Relaxed structures: R-3m TlBiS2(10-14) on C2/m Ga2O3(100)

2 cells of TlBiS2(10-14) on 4 of Ga2O3(100), with [20-2-1] along [021]; the film is strained by +3.2% and −4.6% in the plane and +0.5% along its normal. The learned potential PET-MAD placed the film on the substrate, for up to three pairs of terminations. DFT then relaxed up to 6 Å on each side of the interface, with the rest of the substrate held and the rest of the film rigid, and the same atoms of each slab alone.

The interface (16 Bi, 64 Ga, 96 O, 32 S and 16 Tl atoms), relaxed in r2SCAN+rVV10:
224
Lattice="6.0793 5.807 0 -6.0793 5.807 0 0 0 60.48" pbc="T T F"
O -4.56 4.522 7.305
O -1.52 4.522 7.305
O 1.52 4.522 7.305
O 4.559 4.522 7.305
O -4.562 7.026 7.287
O -1.522 7.026 7.287
O 1.518 7.026 7.287
O 4.557 7.026 7.287
Ga -3.042 5.777 7.564
Ga -0.002 5.777 7.564
Ga 3.038 5.777 7.564
Ga -0.002 11.584 7.564
Ga -1.52 2.866 8.164
Ga 1.519 2.866 8.164
Ga -1.52 8.673 8.164
Ga 1.519 8.673 8.164
O 0 2.854 9.226
O -3.04 8.661 9.226
O 0 8.661 9.226
O 3.039 8.661 9.226
O -3.04 5.8 9.454
O 0 5.8 9.454
O 3.04 5.8 9.454
O 0 11.607 9.454
Ga -4.559 5.769 10.469
Ga -1.52 5.769 10.469
Ga 1.52 5.769 10.469
Ga 4.559 5.769 10.469
Ga -3.042 2.958 11.175
Ga -0.002 2.958 11.175
Ga 3.038 2.958 11.175
Ga -0.002 8.765 11.175
O -1.522 4.153 11.31
O 1.518 4.153 11.31
O -1.522 9.96 11.31
O 1.518 9.96 11.31
O -1.521 1.573 11.379
O 1.519 1.573 11.379
O -1.521 7.38 11.379
O 1.519 7.38 11.379
O 0 2.749 13.198
O -3.04 8.556 13.198
O 0 8.556 13.198
O 3.04 8.556 13.198
O 0 0.141 13.286
O -3.04 5.948 13.286
O 0 5.948 13.286
O 3.04 5.948 13.286
Ga -4.559 7.16 13.366
Ga -1.52 7.16 13.366
Ga 1.52 7.16 13.366
Ga 4.559 7.16 13.366
Ga -3.04 4.341 14.174
Ga 0 4.341 14.174
Ga 3.04 4.341 14.174
Ga 0 10.148 14.174
O -1.52 4.299 15.213
O 1.52 4.299 15.213
O -1.52 10.106 15.213
O 1.52 10.106 15.213
O -1.52 1.485 15.297
O 1.52 1.485 15.297
O -1.52 7.292 15.297
O 1.52 7.292 15.297
Ga 0 1.442 16.335
Ga -3.04 7.249 16.335
Ga 0 7.249 16.335
Ga 3.04 7.249 16.335
Ga -4.559 4.431 17.143
Ga -1.52 4.431 17.143
Ga 1.52 4.431 17.143
Ga 4.559 4.431 17.143
O -3.04 5.643 17.223
O 0 5.643 17.223
O 3.04 5.643 17.223
O 0 11.45 17.223
O -3.04 3.035 17.311
O 0 3.035 17.311
O 3.04 3.035 17.311
O 0 8.842 17.311
O -1.52 4.206 19.14
O 1.52 4.206 19.14
O -1.52 10.013 19.14
O 1.52 10.013 19.14
O -1.52 1.599 19.228
O 1.52 1.599 19.228
O -1.52 7.405 19.228
O 1.52 7.405 19.228
Ga 0 2.811 19.308
Ga -3.04 8.618 19.308
Ga 0 8.618 19.308
Ga 3.04 8.618 19.308
Ga -4.559 5.799 20.116
Ga -1.52 5.799 20.116
Ga 1.52 5.799 20.116
Ga 4.559 5.799 20.116
O -3.04 2.943 21.238
O 0 2.943 21.238
O 3.04 2.943 21.238
O -3.04 5.756 21.154
O 0 5.756 21.154
O 3.04 5.756 21.154
O 0 8.749 21.238
O 0 11.563 21.154
Ga -1.52 2.9 22.277
Ga 1.52 2.9 22.277
Ga -1.52 8.707 22.277
Ga 1.52 8.707 22.277
Ga 0 0.081 23.085
Ga -3.04 5.888 23.085
Ga 0 5.888 23.085
Ga 3.04 5.888 23.085
O -4.559 7.1 23.165
O -1.52 7.1 23.165
O 1.52 7.1 23.165
O 4.559 7.1 23.165
O -4.559 4.492 23.253
O -1.52 4.492 23.253
O 1.52 4.492 23.253
O 4.559 4.492 23.253
O 3.043 3.074 25.136
O -3.039 5.659 25.07
O -0.005 5.652 25.067
O 3.051 5.668 25.079
O -0.004 8.892 25.133
O -0.007 11.48 25.084
O -3.031 3.066 25.153
O -0.006 3.067 25.167
Ga -1.522 4.269 25.26
Ga 1.521 4.266 25.25
Ga -1.522 10.092 25.255
Ga 1.525 10.078 25.252
Ga -0.031 1.46 26.046
Ga -3.036 7.27 25.989
Ga -0.016 7.272 25.961
Ga 3.082 7.268 26.031
O -4.553 7.238 27.01
O -1.517 7.242 27.012
O 1.509 7.242 26.965
O 4.56 7.239 27.117
O -4.547 4.381 27.188
O -1.529 4.383 27.208
O 1.527 4.378 27.184
O 4.553 4.378 27.2
Ga 0.008 4.359 28.224
Ga 0.009 10.18 28.22
Ga -3.046 4.366 28.268
Ga 3.033 4.365 28.253
Ga 1.503 7.264 28.823
Ga 1.524 1.456 28.887
Ga -1.516 7.265 28.924
O 0.038 2.74 29.139
O 0.003 5.999 29.132
O 2.987 5.992 29.144
Ga 4.559 7.257 29.121
O -3.024 8.532 29.137
O -0.007 8.54 29.118
O 2.993 8.531 29.133
O 0.033 0.169 29.158
O -3.023 6.008 29.155
Tl -1.169 4.413 31.548
S 4.586 7.205 31.672
Bi -1.042 10.116 31.787
Tl -4.188 7.261 31.899
Bi 1.946 7.26 31.911
S 1.865 4.488 32.038
S -1.179 7.405 32.018
S 1.573 10.07 32.007
S -1.327 10.289 34.401
S 1.898 7.274 34.498
Bi 1.964 4.505 34.656
Bi -1.098 7.4 34.743
Tl -0.992 1.674 34.792
Tl -4.2 4.484 34.923
S -0.957 4.694 34.931
S -3.845 7.487 34.923
S 2.138 4.692 37.648
S -0.901 7.596 37.648
Bi -0.725 4.803 37.809
Bi -3.765 7.707 37.809
Tl 2.314 7.706 37.81
Tl -0.726 10.61 37.81
S -0.546 2.006 37.967
S -3.586 4.909 37.967
S -0.719 4.867 40.648
S -3.758 7.771 40.648
Bi -0.542 2.074 40.81
Bi -3.582 4.978 40.81
Tl 2.496 4.978 40.811
Tl -0.543 7.881 40.811
S 2.676 7.987 40.968
S -0.363 10.891 40.968
S -0.536 2.138 43.649
S -3.575 5.042 43.649
Tl -0.36 5.152 43.812
Tl -3.4 8.056 43.812
Bi 2.68 8.056 43.811
Bi -0.359 10.959 43.811
S 2.859 5.259 43.968
S -0.181 8.162 43.968
S 2.687 8.12 46.65
S -0.353 11.023 46.65
Tl -0.177 2.423 46.812
Tl -3.217 5.327 46.812
Bi 2.863 5.327 46.811
Bi -0.177 8.231 46.811
S 0.002 5.433 46.969
S -3.037 8.337 46.969
S 2.972 5.435 49.732
S -0.068 8.338 49.732
Tl 3.151 8.431 49.784
Tl 0.111 11.334 49.784
Bi 0.164 5.59 49.923
Bi -2.876 8.493 49.923
S 0.279 2.739 50.088
S -2.761 5.643 50.088
S 0.143 5.559 52.602
S -2.897 8.462 52.602
Bi 0.163 2.715 52.674
Bi -2.876 5.619 52.674
S -2.545 2.858 52.766
S -5.584 5.761 52.766
Tl 3.257 5.669 53.148
Tl 0.217 8.572 53.148

The strained slab of R-3m TlBiS2(10-14) alone (16 Bi, 32 S and 16 Tl atoms), relaxed in r2SCAN+rVV10:
64
Lattice="6.0793 5.807 0 -6.0793 5.807 0 0 0 35.84" pbc="T T F"
Tl -1.097 4.43 7.214
Tl -4.137 7.332 7.211
S -1.397 1.462 7.48
S -4.436 4.363 7.482
S 1.97 4.553 7.636
Bi 2.014 7.349 7.562
S -1.072 7.459 7.636
Bi -1.027 10.251 7.564
S 1.843 7.356 10.153
S -1.199 10.262 10.154
Bi 1.974 4.52 10.317
Bi -1.066 7.424 10.318
Tl -1.004 1.67 10.459
Tl -4.046 4.572 10.461
S -0.843 4.665 10.492
S -3.88 7.567 10.493
S 2.128 4.673 13.261
S -0.912 7.577 13.261
Bi -0.735 4.784 13.422
Bi -3.775 7.688 13.422
Tl 2.303 7.687 13.423
Tl -0.736 10.591 13.423
S -0.557 1.987 13.58
S -3.596 4.89 13.58
S -0.729 4.848 16.261
S -3.769 7.752 16.261
Bi -0.553 2.055 16.423
Bi -3.592 4.959 16.423
Tl 2.486 4.958 16.424
Tl -0.553 7.862 16.424
S 2.666 7.968 16.58
S -0.374 10.872 16.58
S -0.546 2.119 19.262
S -3.586 5.023 19.262
Tl -0.37 5.133 19.424
Tl -3.41 8.037 19.424
Bi 2.67 8.037 19.423
Bi -0.37 10.94 19.423
S 2.849 5.24 19.581
S -0.191 8.143 19.581
S 2.676 8.101 22.262
S -0.363 11.004 22.262
Tl -0.188 2.404 22.425
Tl -3.227 5.308 22.425
Bi 2.853 5.308 22.424
Bi -0.187 8.212 22.424
S -0.008 5.414 22.582
S -3.048 8.318 22.582
S 2.962 5.416 25.345
S -0.078 8.319 25.345
Tl 3.14 8.412 25.397
Tl 0.101 11.315 25.397
Bi 0.154 5.571 25.536
Bi -2.886 8.474 25.536
S 0.269 2.72 25.701
S -2.771 5.624 25.701
S 0.133 5.54 28.215
S -2.907 8.443 28.215
Bi 0.153 2.696 28.287
Bi -2.887 5.6 28.287
S -2.555 2.839 28.379
S -5.595 5.742 28.379
Tl 3.246 5.65 28.76
Tl 0.207 8.553 28.76
